Relaxed structures from a DFT study of a single Ir adatom on one layer of pseudomorphic Ir on Rh(111)

They can include metastable forms and reference structures, such as a clean host or a free molecule. Learned potentials proposed many of the starting structures, and made any amorphous part.

A clean slab (Ir16Rh48, net moment 5 μB), relaxed in r2SCAN+rVV10 with the first 32 atoms held:
64
Lattice="10.7147 0 0 5.3573 9.2792 0 0 0 22.1" pbc="T T F"
Rh 1.339 0.773 2
Rh 4.018 0.773 2
Rh 6.697 0.773 2
Rh 9.375 0.773 2
Rh 2.679 3.093 2
Rh 5.357 3.093 2
Rh 8.036 3.093 2
Rh 10.715 3.093 2
Rh 4.018 5.413 2
Rh 6.697 5.413 2
Rh 9.375 5.413 2
Rh 12.054 5.413 2
Rh 5.357 7.732 2
Rh 8.036 7.732 2
Rh 10.715 7.732 2
Rh 13.393 7.732 2
Rh 2.679 1.546 4.187
Rh 5.357 1.546 4.187
Rh 8.036 1.546 4.187
Rh 10.715 1.546 4.187
Rh 4.018 3.866 4.187
Rh 6.697 3.866 4.187
Rh 9.375 3.866 4.187
Rh 12.054 3.866 4.187
Rh 5.357 6.186 4.187
Rh 8.036 6.186 4.187
Rh 10.715 6.186 4.187
Rh 13.393 6.186 4.187
Rh 6.697 8.506 4.187
Rh 9.375 8.506 4.187
Rh 12.054 8.506 4.187
Rh 14.733 8.506 4.187
Rh 0 0 6.352
Rh 2.679 0 6.352
Rh 5.357 0 6.352
Rh 8.036 0 6.352
Rh 1.339 2.32 6.352
Rh 4.018 2.32 6.352
Rh 6.697 2.32 6.352
Rh 9.375 2.32 6.352
Rh 2.679 4.639 6.352
Rh 5.357 4.639 6.352
Rh 8.036 4.639 6.352
Rh 10.715 4.639 6.352
Rh 4.018 6.959 6.352
Rh 6.697 6.959 6.352
Rh 9.375 6.959 6.352
Rh 12.054 6.959 6.352
Ir 1.339 0.773 8.522
Ir 4.018 0.773 8.522
Ir 6.697 0.773 8.522
Ir 9.375 0.773 8.522
Ir 2.679 3.093 8.522
Ir 5.357 3.093 8.522
Ir 8.036 3.093 8.522
Ir 10.715 3.093 8.522
Ir 4.018 5.413 8.522
Ir 6.697 5.413 8.522
Ir 9.375 5.413 8.522
Ir 12.054 5.413 8.522
Ir 5.357 7.732 8.522
Ir 8.036 7.732 8.522
Ir 10.715 7.732 8.522
Ir 13.393 7.732 8.522

A clean slab (Ir16Rh48), relaxed in PBEsol with the first 32 atoms held:
64
Lattice="10.692 0 0 5.346 9.2596 0 0 0 22.0534" pbc="T T F"
Rh 1.337 0.771 1.996
Rh 4.01 0.771 1.996
Rh 6.683 0.771 1.996
Rh 9.355 0.771 1.996
Rh 2.673 3.086 1.996
Rh 5.346 3.086 1.996
Rh 8.019 3.086 1.996
Rh 10.692 3.086 1.996
Rh 4.01 5.401 1.996
Rh 6.683 5.401 1.996
Rh 9.355 5.401 1.996
Rh 12.028 5.401 1.996
Rh 5.346 7.716 1.996
Rh 8.019 7.716 1.996
Rh 10.692 7.716 1.996
Rh 13.365 7.716 1.996
Rh 2.673 1.543 4.178
Rh 5.346 1.543 4.178
Rh 8.019 1.543 4.178
Rh 10.692 1.543 4.178
Rh 4.01 3.858 4.178
Rh 6.683 3.858 4.178
Rh 9.355 3.858 4.178
Rh 12.028 3.858 4.178
Rh 5.346 6.173 4.178
Rh 8.019 6.173 4.178
Rh 10.692 6.173 4.178
Rh 13.365 6.173 4.178
Rh 6.683 8.488 4.178
Rh 9.355 8.488 4.178
Rh 12.028 8.488 4.178
Rh 14.701 8.488 4.178
Rh 0 0 6.339
Rh 2.673 0 6.339
Rh 5.346 0 6.339
Rh 8.019 0 6.339
Rh 1.337 2.315 6.339
Rh 4.01 2.315 6.339
Rh 6.683 2.315 6.339
Rh 9.356 2.315 6.339
Rh 2.673 4.63 6.339
Rh 5.346 4.63 6.339
Rh 8.019 4.63 6.339
Rh 10.692 4.63 6.339
Rh 4.01 6.945 6.339
Rh 6.683 6.945 6.339
Rh 9.356 6.945 6.339
Rh 12.028 6.945 6.339
Ir 1.337 0.771 8.504
Ir 4.01 0.771 8.504
Ir 6.683 0.771 8.504
Ir 9.355 0.771 8.504
Ir 2.673 3.086 8.504
Ir 5.346 3.086 8.504
Ir 8.019 3.086 8.504
Ir 10.692 3.086 8.504
Ir 4.01 5.401 8.504
Ir 6.683 5.401 8.504
Ir 9.355 5.401 8.504
Ir 12.028 5.401 8.504
Ir 5.346 7.716 8.504
Ir 8.019 7.716 8.504
Ir 10.692 7.716 8.504
Ir 13.365 7.716 8.504

A clean slab (Ir16Rh48), relaxed in RPBE with the first 32 atoms held:
64
Lattice="10.9002 0 0 5.4501 9.4399 0 0 0 22.4828" pbc="T T F"
Rh 1.363 0.787 2.035
Rh 4.088 0.787 2.035
Rh 6.813 0.787 2.035
Rh 9.538 0.787 2.035
Rh 2.725 3.147 2.035
Rh 5.45 3.147 2.035
Rh 8.175 3.147 2.035
Rh 10.9 3.147 2.035
Rh 4.088 5.506 2.035
Rh 6.813 5.506 2.035
Rh 9.538 5.506 2.035
Rh 12.263 5.506 2.035
Rh 5.45 7.867 2.035
Rh 8.175 7.867 2.035
Rh 10.9 7.867 2.035
Rh 13.625 7.867 2.035
Rh 2.725 1.573 4.26
Rh 5.45 1.573 4.26
Rh 8.175 1.573 4.26
Rh 10.9 1.573 4.26
Rh 4.088 3.933 4.26
Rh 6.813 3.933 4.26
Rh 9.538 3.933 4.26
Rh 12.263 3.933 4.26
Rh 5.45 6.293 4.26
Rh 8.175 6.293 4.26
Rh 10.9 6.293 4.26
Rh 13.625 6.293 4.26
Rh 6.813 8.653 4.26
Rh 9.538 8.653 4.26
Rh 12.263 8.653 4.26
Rh 14.988 8.653 4.26
Rh 0 0 6.458
Rh 2.725 0 6.458
Rh 5.45 0 6.458
Rh 8.175 0 6.458
Rh 1.363 2.36 6.458
Rh 4.088 2.36 6.458
Rh 6.813 2.36 6.458
Rh 9.538 2.36 6.458
Rh 2.725 4.72 6.458
Rh 5.45 4.72 6.458
Rh 8.175 4.72 6.458
Rh 10.9 4.72 6.458
Rh 4.088 7.08 6.458
Rh 6.813 7.08 6.458
Rh 9.538 7.08 6.458
Rh 12.263 7.08 6.458
Ir 1.363 0.787 8.657
Ir 4.088 0.787 8.657
Ir 6.813 0.787 8.657
Ir 9.538 0.787 8.657
Ir 2.725 3.147 8.657
Ir 5.45 3.147 8.657
Ir 8.175 3.147 8.657
Ir 10.9 3.147 8.657
Ir 4.088 5.506 8.657
Ir 6.813 5.506 8.657
Ir 9.538 5.506 8.657
Ir 12.263 5.506 8.657
Ir 5.45 7.867 8.657
Ir 8.175 7.867 8.657
Ir 10.9 7.867 8.657
Ir 13.625 7.867 8.657
